Relaxed structures from a DFT study of Ni substituting for Si at the (111) twin boundary in MnP-type NiSi

They can include metastable forms and reference structures, such as a clean host or a free molecule. Learned potentials proposed many of the starting structures, and made any amorphous part.

A periodic cell (121 Ni and 119 Si atoms), relaxed in r2SCAN with the first 42 atoms held:
240
Lattice="10.3848 6.2326 0 -7.9396 6.2326 0 0 0 25.4229" pbc="T T T"
Ni 0.103 1.314 0
Ni -0.793 5.013 0
Ni 5.316 5.013 0
Ni -1.729 7.547 0
Ni 4.38 7.547 0
Ni 3.484 11.246 0
Si -4.029 7.242 1.133
Si 2.079 7.241 1.133
Si 8.188 7.241 1.133
Ni 2.18 2.553 1.3
Si -0.035 3.245 1.3
Si -2.482 4.264 1.333
Si 3.626 4.264 1.333
Ni 0.349 8.785 1.3
Ni 6.457 8.785 1.3
Si -1.867 9.478 1.3
Si 4.241 9.478 1.3
Si 1.794 10.497 1.333
Ni -4.705 5.041 1.553
Ni 1.403 5.041 1.553
Ni 7.512 5.041 1.553
Si -6.441 6.582 1.653
Si -0.333 6.581 1.653
Si 5.776 6.581 1.653
Si -6.441 6.582 23.769
Si -0.333 6.581 23.769
Si 5.776 6.581 23.769
Ni -4.705 5.041 23.87
Ni 1.403 5.041 23.87
Ni 7.512 5.041 23.87
Ni 2.18 2.553 24.123
Si -0.035 3.245 24.123
Si -2.482 4.264 24.09
Si 3.626 4.264 24.09
Ni 0.349 8.785 24.123
Ni 6.457 8.785 24.123
Si -1.867 9.478 24.123
Si 4.241 9.478 24.123
Si 1.794 10.497 24.09
Si -4.029 7.242 24.29
Si 2.079 7.241 24.29
Si 8.188 7.241 24.29
Ni -2.556 6.247 2.497
Ni 3.551 6.246 2.488
Ni 9.658 6.246 2.494
Ni -1.698 2.531 2.762
Ni -3.526 8.759 2.762
Ni 2.576 8.76 2.759
Si 2.133 2.18 3.507
Si 0.303 8.412 3.513
Si 6.411 8.415 3.509
Ni 0.421 3.7 3.684
Ni -1.411 9.928 3.692
Ni 4.696 9.931 3.678
Si -4.294 5.482 3.816
Si 1.815 5.484 3.818
Si 7.92 5.483 3.819
Si -1.827 4.501 3.911
Si 4.279 4.498 3.893
Si 2.444 10.73 3.898
Ni -6.529 6.246 4.007
Ni -0.418 6.247 4.019
Ni 5.689 6.245 4.006
Si -0.309 1.542 4.261
Si -2.14 7.768 4.27
Si 3.965 7.769 4.251
Ni -4.396 7.481 4.998
Ni 1.706 7.476 5.01
Ni 7.82 7.488 5.003
Ni 2.563 3.74 5.248
Ni -3.549 3.746 5.259
Ni 0.729 9.972 5.264
Si 0.305 3.452 5.98
Si -1.524 9.656 5.989
Si 4.571 9.658 5.963
Ni -1.406 4.974 6.221
Ni 4.702 4.964 6.181
Ni 2.868 11.191 6.188
Si -6.127 6.738 6.322
Si 6.099 6.728 6.323
Si -3.665 5.738 6.405
Si 2.442 5.725 6.414
Si 8.555 5.74 6.401
Si -0.003 6.73 6.36
Ni 3.845 7.495 6.536
Ni -0.436 1.278 6.552
Ni -2.262 7.495 6.571
Si -2.142 2.812 6.775
Si 3.966 2.795 6.763
Si 2.122 9.01 6.784
Ni 1.709 2.499 7.484
Ni -0.132 8.7 7.528
Ni 5.982 8.719 7.48
Ni -5.391 4.978 7.715
Ni 6.833 4.984 7.73
Ni 0.727 4.994 7.772
Si -1.505 4.723 8.55
Si 4.574 4.688 8.47
Si 2.743 10.922 8.471
Ni -3.26 6.217 8.724
Ni 2.859 6.216 8.713
Ni 8.973 6.229 8.708
Si -0.018 1.77 8.845
Si 4.257 7.958 8.822
Si -5.491 6.983 8.893
Si 6.727 6.977 8.915
Si -1.821 7.912 8.891
Ni 3.852 2.532 9.048
Si 0.621 6.937 9.038
Ni -2.269 2.531 9.052
Ni 1.999 8.753 9.084
Si -3.977 4.054 9.208
Si 0.312 10.304 9.223
Si 2.125 4.06 9.268
Ni -0.11 3.716 9.996
Ni 5.982 3.702 9.95
Ni 4.141 9.932 9.951
Ni -7.224 6.211 10.227
Ni 4.98 6.214 10.239
Ni -1.07 6.202 10.43
Si -3.34 5.861 11.053
Si 2.713 5.857 11.067
Si 8.88 5.916 11.064
Ni -5.039 7.394 11.143
Ni 7.136 7.434 11.178
Si 0.737 1.965 11.313
Ni 1.041 7.426 11.31
Si -1.848 3.014 11.368
Si 4.325 2.983 11.41
Ni -4.044 3.668 11.422
Si -1.174 8.245 11.402
Si 4.905 8.193 11.376
Si 2.484 9.24 11.421
Ni 0.272 9.949 11.427
Ni 2.185 3.68 11.451
Si -5.753 5.216 11.578
Si 6.468 5.231 11.577
Ni -1.002 1.228 12.712
Ni -0.044 3.571 12.711
Ni 4.187 4.934 12.711
Ni -2.035 4.973 12.711
Si 0.207 5.777 12.709
Ni -2.869 7.458 12.711
Ni 3.231 7.451 12.711
Ni 2.353 11.174 12.71
Si -5.754 5.216 13.844
Si 6.467 5.23 13.846
Si 4.325 2.984 14.012
Ni -4.045 3.667 14.001
Ni 2.185 3.679 13.972
Si -1.174 8.244 14.021
Si 4.905 8.191 14.047
Si 2.484 9.241 14
Ni 0.271 9.948 13.997
Si 0.737 1.964 14.109
Si -1.849 3.015 14.054
Ni 1.042 7.425 14.111
Ni 7.137 7.433 14.245
Ni -5.039 7.394 14.281
Si -3.34 5.86 14.369
Si 2.715 5.857 14.355
Si 8.88 5.915 14.358
Ni -1.071 6.201 14.992
Ni -7.224 6.212 15.197
Ni 4.98 6.214 15.185
Ni -0.11 3.716 15.426
Ni 5.982 3.701 15.473
Ni 4.141 9.931 15.471
Si -3.978 4.054 16.214
Si 2.124 4.06 16.155
Si 0.312 10.304 16.2
Ni 1.998 8.753 16.337
Ni -2.269 2.531 16.37
Ni 3.851 2.532 16.373
Si 0.62 6.936 16.383
Si -5.492 6.983 16.53
Si 6.727 6.977 16.508
Si -1.822 7.911 16.532
Si -0.019 1.771 16.578
Si 4.256 7.958 16.601
Ni -3.262 6.217 16.698
Ni 2.859 6.216 16.71
Ni 8.973 6.23 16.715
Si -1.506 4.723 16.872
Si 4.574 4.687 16.953
Si 2.742 10.921 16.951
Ni -5.392 4.978 17.708
Ni 0.727 4.995 17.651
Ni 6.834 4.984 17.693
Ni 1.709 2.499 17.939
Ni -0.133 8.7 17.895
Ni 5.981 8.718 17.944
Si -2.142 2.811 18.646
Si 2.122 9.009 18.638
Si 3.966 2.795 18.66
Ni -0.436 1.278 18.872
Ni -2.263 7.494 18.852
Ni 3.844 7.495 18.888
Si -3.664 5.738 19.017
Si 2.442 5.724 19.007
Si 8.556 5.74 19.021
Si -6.128 6.738 19.101
Si -0.004 6.73 19.062
Si 6.098 6.728 19.1
Ni -1.407 4.974 19.201
Ni 4.702 4.963 19.241
Ni 2.868 11.191 19.235
Si 0.305 3.453 19.444
Si -1.524 9.656 19.434
Si 4.571 9.659 19.461
Ni -3.549 3.746 20.163
Ni 2.563 3.74 20.175
Ni 0.729 9.972 20.158
Ni -4.396 7.48 20.425
Ni 1.705 7.475 20.412
Ni 7.82 7.487 20.42
Si -0.309 1.542 21.162
Si -2.14 7.768 21.153
Si 3.964 7.769 21.173
Ni -6.528 6.246 21.416
Ni -0.417 6.247 21.403
Ni 5.69 6.245 21.417
Si -1.826 4.501 21.511
Si 4.28 4.498 21.53
Si 2.445 10.729 21.524
Si -4.294 5.481 21.607
Si 1.815 5.484 21.606
Si 7.921 5.482 21.604
Ni 0.421 3.699 21.74
Ni -1.41 9.927 21.732
Ni 4.697 9.93 21.747
Si 2.134 2.18 21.916
Si 0.303 8.412 21.91
Si 6.412 8.414 21.914
Ni -1.698 2.531 22.661
Ni -3.526 8.758 22.661
Ni 2.575 8.76 22.664
Ni -2.556 6.246 22.926
Ni 3.552 6.246 22.934
Ni 9.658 6.246 22.928

A periodic cell (120 Ni and 120 Si atoms), relaxed in r2SCAN with the first 42 atoms held:
240
Lattice="10.3848 6.2326 0 -7.9396 6.2326 0 0 0 25.4229" pbc="T T T"
Ni 0.103 1.314 0
Ni -0.793 5.013 0
Ni 5.316 5.013 0
Ni -1.729 7.547 0
Ni 4.38 7.547 0
Ni 3.484 11.246 0
Si -4.029 7.242 1.133
Si 2.079 7.241 1.133
Si 8.188 7.241 1.133
Ni 2.18 2.553 1.3
Si -0.035 3.245 1.3
Si -2.482 4.264 1.333
Si 3.626 4.264 1.333
Ni 0.349 8.785 1.3
Ni 6.457 8.785 1.3
Si -1.867 9.478 1.3
Si 4.241 9.478 1.3
Si 1.794 10.497 1.333
Ni -4.705 5.041 1.553
Ni 1.403 5.041 1.553
Ni 7.512 5.041 1.553
Si -6.441 6.582 1.653
Si -0.333 6.581 1.653
Si 5.776 6.581 1.653
Si -6.441 6.582 23.769
Si -0.333 6.581 23.769
Si 5.776 6.581 23.769
Ni -4.705 5.041 23.87
Ni 1.403 5.041 23.87
Ni 7.512 5.041 23.87
Ni 2.18 2.553 24.123
Si -0.035 3.245 24.123
Si -2.482 4.264 24.09
Si 3.626 4.264 24.09
Ni 0.349 8.785 24.123
Ni 6.457 8.785 24.123
Si -1.867 9.478 24.123
Si 4.241 9.478 24.123
Si 1.794 10.497 24.09
Si -4.029 7.242 24.29
Si 2.079 7.241 24.29
Si 8.188 7.241 24.29
Ni -2.556 6.246 2.494
Ni 3.552 6.246 2.487
Ni 9.659 6.248 2.49
Ni -1.699 2.531 2.761
Ni -3.527 8.76 2.759
Ni 2.576 8.76 2.756
Si 2.134 2.18 3.506
Si 0.302 8.413 3.508
Si 6.411 8.414 3.508
Ni 0.421 3.699 3.681
Ni -1.412 9.931 3.684
Ni 4.697 9.932 3.676
Si -4.293 5.481 3.815
Si 1.813 5.483 3.813
Si 7.92 5.486 3.815
Si -1.826 4.5 3.91
Si 4.278 4.498 3.893
Si 2.445 10.732 3.89
Ni -6.527 6.247 4.005
Ni -0.419 6.247 4.014
Ni 5.688 6.246 4.005
Si 3.965 7.77 4.248
Si -0.309 1.541 4.257
Si -2.139 7.77 4.262
Ni -4.393 7.481 4.993
Ni 1.706 7.477 4.999
Ni 7.82 7.488 5.001
Ni 2.559 3.741 5.248
Ni -3.545 3.743 5.258
Ni 0.725 9.976 5.251
Si 0.302 3.446 5.975
Si -1.529 9.664 5.977
Si 4.574 9.661 5.96
Ni -1.408 4.973 6.22
Ni 4.698 4.966 6.181
Ni 2.873 11.199 6.171
Si -6.121 6.741 6.322
Si -0.006 6.731 6.346
Si 6.096 6.733 6.321
Si -3.664 5.736 6.4
Si 2.44 5.729 6.406
Si 8.555 5.738 6.396
Ni -0.434 1.274 6.545
Ni 3.841 7.496 6.534
Ni -2.265 7.499 6.559
Si -2.141 2.808 6.78
Si 3.961 2.794 6.76
Si 2.126 9.021 6.756
Ni 1.704 2.498 7.491
Ni -0.134 8.709 7.502
Ni 5.978 8.72 7.478
Ni -5.387 4.982 7.717
Ni 6.828 4.987 7.725
Ni 0.724 4.988 7.756
Si 2.742 10.916 8.45
Si 4.555 4.695 8.464
Si -1.493 4.72 8.553
Ni -3.25 6.218 8.712
Ni 2.844 6.219 8.71
Ni 8.968 6.232 8.695
Si -0.012 1.752 8.844
Si 4.259 7.951 8.824
Si -5.482 6.979 8.901
Si 6.722 6.979 8.917
Si -1.838 7.946 8.864
Ni 3.844 2.531 9.046
Si 0.607 6.952 8.979
Ni 2.012 8.762 9.037
Ni -2.26 2.534 9.059
Si -3.968 4.054 9.205
Si 0.311 10.302 9.209
Si 2.119 4.063 9.258
Ni 5.958 3.73 9.943
Ni 4.147 9.928 9.936
Ni -0.109 3.694 10.027
Ni -7.214 6.188 10.2
Ni 4.957 6.208 10.238
Ni -1.106 6.248 10.394
Si -3.357 5.847 11.044
Si 8.876 5.909 11.036
Si 2.676 5.852 11.07
Ni -5.055 7.391 11.166
Ni 7.124 7.425 11.166
Ni 1.066 7.512 11.173
Si -1.166 8.323 11.343
Si 0.66 1.91 11.371
Si -1.801 2.947 11.402
Si 4.317 2.956 11.419
Ni 2.112 3.638 11.442
Ni -4.023 3.656 11.414
Si 4.898 8.19 11.377
Si 2.5 9.257 11.409
Ni 0.276 9.989 11.419
Si -5.757 5.198 11.579
Si 6.451 5.244 11.58
Ni -1.045 1.178 12.712
Si 0.297 4.181 12.729
Ni -1.971 4.868 12.707
Ni 4.145 4.898 12.712
Si -0.163 6.404 12.706
Ni -2.753 7.401 12.71
Ni 3.211 7.438 12.711
Ni 2.332 11.16 12.711
Si -5.754 5.196 13.844
Si 6.454 5.241 13.843
Si -1.8 2.948 14.019
Si 4.323 2.954 14.004
Ni 2.12 3.632 13.99
Ni -4.022 3.653 14.008
Si 4.9 8.186 14.046
Si 2.501 9.257 14.014
Ni 0.277 9.986 14.003
Si 0.665 1.9 14.055
Si -1.162 8.317 14.077
Ni 1.068 7.508 14.246
Ni -5.05 7.388 14.26
Ni 7.128 7.422 14.258
Si -3.353 5.844 14.376
Si 2.681 5.849 14.354
Si 8.88 5.907 14.388
Ni -1.103 6.244 15.027
Ni -7.209 6.182 15.227
Ni 4.961 6.205 15.187
Ni -0.106 3.691 15.391
Ni 5.963 3.726 15.481
Ni 4.15 9.925 15.487
Si -3.964 4.051 16.216
Si 2.122 4.061 16.17
Si 0.315 10.299 16.213
Ni -2.255 2.532 16.362
Ni 3.847 2.529 16.375
Si 0.61 6.948 16.441
Ni 2.015 8.759 16.385
Si -5.479 6.977 16.525
Si 6.726 6.977 16.506
Si -0.008 1.749 16.58
Si -1.836 7.941 16.557
Si 4.262 7.948 16.6
Ni -3.248 6.215 16.71
Ni 2.847 6.216 16.714
Ni 8.971 6.229 16.729
Si -1.489 4.717 16.867
Si 4.56 4.692 16.959
Si 2.745 10.911 16.974
Ni -5.383 4.979 17.706
Ni 0.727 4.986 17.669
Ni 6.832 4.985 17.699
Ni 1.708 2.495 17.935
Ni -0.131 8.705 17.92
Ni 5.982 8.717 17.945
Si -2.137 2.806 18.642
Si 3.964 2.793 18.663
Si 2.128 9.018 18.666
Ni -0.432 1.273 18.879
Ni -2.262 7.496 18.864
Ni 3.842 7.494 18.89
Si -3.661 5.735 19.022
Si 2.443 5.727 19.018
Si 8.558 5.736 19.027
Si -6.119 6.738 19.102
Si -0.004 6.729 19.077
Si 6.097 6.731 19.102
Ni -1.406 4.971 19.201
Ni 4.701 4.964 19.242
Ni 2.876 11.196 19.251
Si 0.304 3.444 19.45
Si -1.527 9.661 19.446
Si 4.576 9.659 19.463
Ni -3.543 3.742 20.164
Ni 2.562 3.739 20.175
Ni 0.727 9.974 20.171
Ni -4.391 7.479 20.43
Ni 1.707 7.475 20.424
Ni 7.821 7.486 20.421
Si -0.307 1.54 21.167
Si -2.138 7.77 21.161
Si 3.966 7.769 21.175
Ni -6.525 6.246 21.418
Ni -0.417 6.246 21.408
Ni 5.69 6.245 21.418
Si -1.824 4.499 21.512
Si 4.279 4.498 21.53
Si 2.447 10.731 21.532
Si -4.291 5.479 21.608
Si 1.814 5.481 21.61
Si 7.921 5.485 21.608
Ni 0.422 3.697 21.744
Ni -1.41 9.929 21.74
Ni 4.699 9.93 21.748
Si 2.135 2.178 21.917
Si 0.302 8.411 21.915
Si 6.413 8.412 21.915
Ni -1.698 2.531 22.661
Ni -3.527 8.759 22.663
Ni 2.577 8.76 22.666
Ni -2.556 6.245 22.928
Ni 3.552 6.245 22.936
Ni 9.659 6.247 22.932

A periodic cell (121 Ni and 119 Si atoms), relaxed in r2SCAN with the first 42 atoms held:
240
Lattice="10.3848 6.2326 0 -7.9396 6.2326 0 0 0 25.4229" pbc="T T T"
Ni 0.103 1.314 0
Ni -0.793 5.013 0
Ni 5.316 5.013 0
Ni -1.729 7.547 0
Ni 4.38 7.547 0
Ni 3.484 11.246 0
Si -4.029 7.242 1.133
Si 2.079 7.241 1.133
Si 8.188 7.241 1.133
Ni 2.18 2.553 1.3
Si -0.035 3.245 1.3
Si -2.482 4.264 1.333
Si 3.626 4.264 1.333
Ni 0.349 8.785 1.3
Ni 6.457 8.785 1.3
Si -1.867 9.478 1.3
Si 4.241 9.478 1.3
Si 1.794 10.497 1.333
Ni -4.705 5.041 1.553
Ni 1.403 5.041 1.553
Ni 7.512 5.041 1.553
Si -6.441 6.582 1.653
Si -0.333 6.581 1.653
Si 5.776 6.581 1.653
Si -6.441 6.582 23.769
Si -0.333 6.581 23.769
Si 5.776 6.581 23.769
Ni -4.705 5.041 23.87
Ni 1.403 5.041 23.87
Ni 7.512 5.041 23.87
Ni 2.18 2.553 24.123
Si -0.035 3.245 24.123
Si -2.482 4.264 24.09
Si 3.626 4.264 24.09
Ni 0.349 8.785 24.123
Ni 6.457 8.785 24.123
Si -1.867 9.478 24.123
Si 4.241 9.478 24.123
Si 1.794 10.497 24.09
Si -4.029 7.242 24.29
Si 2.079 7.241 24.29
Si 8.188 7.241 24.29
Ni -2.558 6.248 2.486
Ni 3.552 6.249 2.486
Ni 9.659 6.248 2.49
Ni -1.701 2.529 2.758
Ni -3.535 8.762 2.758
Ni 2.575 8.765 2.757
Si 2.128 2.182 3.507
Si 0.297 8.418 3.504
Si 6.403 8.417 3.503
Ni 0.416 3.699 3.675
Ni -1.417 9.933 3.675
Ni 4.692 9.937 3.68
Si -4.3 5.493 3.813
Si 1.809 5.487 3.809
Si 7.918 5.486 3.812
Si -1.834 4.501 3.89
Si 4.272 4.5 3.89
Si 2.443 10.735 3.899
Ni -0.424 6.25 4.002
Ni 5.682 6.247 4
Ni -6.533 6.251 4.01
Si -0.317 1.538 4.263
Si -2.15 7.77 4.251
Si 3.964 7.776 4.251
Ni -4.411 7.486 5.006
Ni 1.706 7.489 4.991
Ni 7.811 7.486 4.989
Ni -3.558 3.749 5.241
Ni 2.554 3.748 5.243
Ni 0.722 9.982 5.251
Si 0.291 3.439 5.962
Si -1.545 9.666 5.959
Si 4.57 9.679 5.969
Ni -1.417 4.974 6.175
Ni 4.69 4.963 6.178
Ni 2.86 11.204 6.195
Si -6.131 6.739 6.341
Si -0.023 6.745 6.312
Si 6.086 6.732 6.312
Si -3.679 5.737 6.403
Si 2.438 5.74 6.388
Si 8.548 5.747 6.398
Ni -2.28 7.501 6.537
Ni 3.834 7.504 6.535
Ni -0.443 1.281 6.565
Si -2.153 2.803 6.743
Si 3.942 2.791 6.779
Si 2.124 9.034 6.767
Ni 1.689 2.495 7.471
Ni -0.139 8.731 7.474
Ni 5.978 8.727 7.474
Ni -5.401 4.998 7.738
Ni 0.717 5 7.702
Ni 6.827 4.98 7.714
Si -1.558 4.713 8.462
Si 4.561 4.683 8.463
Si 2.758 10.944 8.498
Ni -3.288 6.226 8.717
Ni 2.846 6.211 8.702
Ni 8.961 6.223 8.702
Si 4.26 7.944 8.818
Si -1.871 7.965 8.818
Si 0.005 1.74 8.905
Si 0.61 6.988 8.898
Si 6.725 6.973 8.885
Ni -2.27 2.527 9.021
Si -5.543 7 8.983
Ni 3.802 2.547 9.077
Ni 2.008 8.765 9.056
Si 2.075 4.044 9.223
Si -3.98 4.056 9.211
Si 0.304 10.295 9.207
Ni -0.187 3.738 9.911
Ni 5.971 3.702 9.939
Ni 4.157 9.906 9.953
Ni -7.287 6.213 10.248
Ni -1.128 6.237 10.223
Ni 5.001 6.194 10.217
Si -3.337 5.868 11.061
Si 2.812 5.863 11.05
Si 8.879 5.868 11.056
Ni 7.126 7.391 11.147
Ni -5.019 7.386 11.182
Ni 1.052 7.42 11.177
Si -1.814 2.904 11.341
Si 4.329 2.97 11.42
Ni -4.016 3.662 11.415
Ni 2.152 3.672 11.383
Si -1.189 8.208 11.371
Si 4.924 8.182 11.37
Si 2.499 9.211 11.412
Ni 0.278 9.893 11.405
Si 0.434 5.253 11.472
Si -5.768 5.239 11.554
Si 6.483 5.198 11.573
Ni -0.025 3.391 12.641
Ni -1.052 1.13 12.708
Ni -1.997 4.917 12.68
Ni 4.216 4.915 12.717
Ni -2.845 7.44 12.721
Ni 3.246 7.438 12.712
Ni 2.376 11.145 12.69
Si -5.71 5.185 13.826
Si 6.497 5.185 13.845
Si 0.439 5.259 13.849
Si 0.809 1.788 13.9
Si -1.827 2.921 14.01
Si 4.351 2.972 14.018
Ni -4.002 3.635 14.009
Ni 2.152 3.626 14.001
Si -1.154 8.186 14.044
Si 4.935 8.167 14.044
Si 2.515 9.22 14.006
Ni 0.299 9.889 14.013
Ni 1.078 7.408 14.245
Ni -4.985 7.371 14.286
Ni 7.143 7.377 14.276
Si -3.284 5.827 14.357
Si 2.822 5.848 14.369
Si 8.91 5.863 14.367
Ni -7.173 6.17 15.206
Ni -1.073 6.201 15.19
Ni 5.025 6.189 15.207
Ni -0.12 3.678 15.422
Ni 6.005 3.684 15.481
Ni 4.178 9.91 15.472
Si -3.94 4.029 16.215
Si 2.139 4.021 16.199
Si 0.336 10.277 16.216
Ni -2.223 2.501 16.368
Ni 3.874 2.515 16.381
Ni 2.042 8.747 16.371
Si 0.036 1.718 16.55
Si -5.457 6.962 16.539
Si 0.651 6.967 16.525
Si 6.76 6.954 16.533
Si -1.811 7.939 16.6
Si 4.291 7.938 16.605
Ni -3.226 6.196 16.703
Ni 2.881 6.194 16.714
Ni 9.002 6.203 16.716
Si -1.491 4.666 16.926
Si 4.6 4.668 16.963
Si 2.779 10.901 16.961
Ni -5.352 4.96 17.708
Ni 0.757 4.969 17.706
Ni 6.86 4.963 17.709
Ni 1.731 2.471 17.953
Ni -0.101 8.71 17.954
Ni 6.012 8.704 17.952
Si -2.119 2.784 18.659
Si 3.984 2.783 18.669
Si 2.155 9.011 18.666
Ni -0.413 1.258 18.869
Ni -2.245 7.487 18.884
Ni 3.864 7.482 18.888
Si -3.637 5.724 19.026
Si 2.469 5.723 19.033
Si 8.58 5.725 19.028
Si -6.101 6.716 19.106
Si 0.008 6.718 19.103
Si 6.118 6.712 19.107
Ni -1.385 4.951 19.229
Ni 4.72 4.951 19.25
Ni 2.893 11.182 19.245
Si 0.322 3.421 19.458
Si 4.6 9.649 19.464
Si -1.51 9.653 19.466
Ni -3.527 3.731 20.171
Ni 2.577 3.731 20.18
Ni 0.749 9.965 20.177
Ni -4.382 7.47 20.432
Ni 1.725 7.471 20.432
Ni 7.836 7.473 20.427
Si -0.298 1.53 21.166
Si -2.129 7.765 21.175
Si 3.98 7.763 21.177
Ni -6.513 6.237 21.42
Ni -0.406 6.238 21.418
Ni 5.703 6.236 21.421
Si -1.816 4.495 21.526
Si 4.29 4.495 21.536
Si 2.459 10.728 21.534
Si -4.281 5.471 21.61
Si 1.824 5.473 21.613
Si 7.935 5.473 21.61
Ni 0.432 3.688 21.748
Ni -1.399 9.923 21.753
Ni 4.71 9.921 21.751
Si 2.144 2.17 21.918
Si 0.313 8.404 21.919
Si 6.424 8.404 21.917
Ni -1.692 2.524 22.662
Ni -3.525 8.757 22.665
Ni 2.584 8.757 22.665
Ni -2.552 6.244 22.934
Ni 3.556 6.245 22.937
Ni 9.664 6.246 22.934
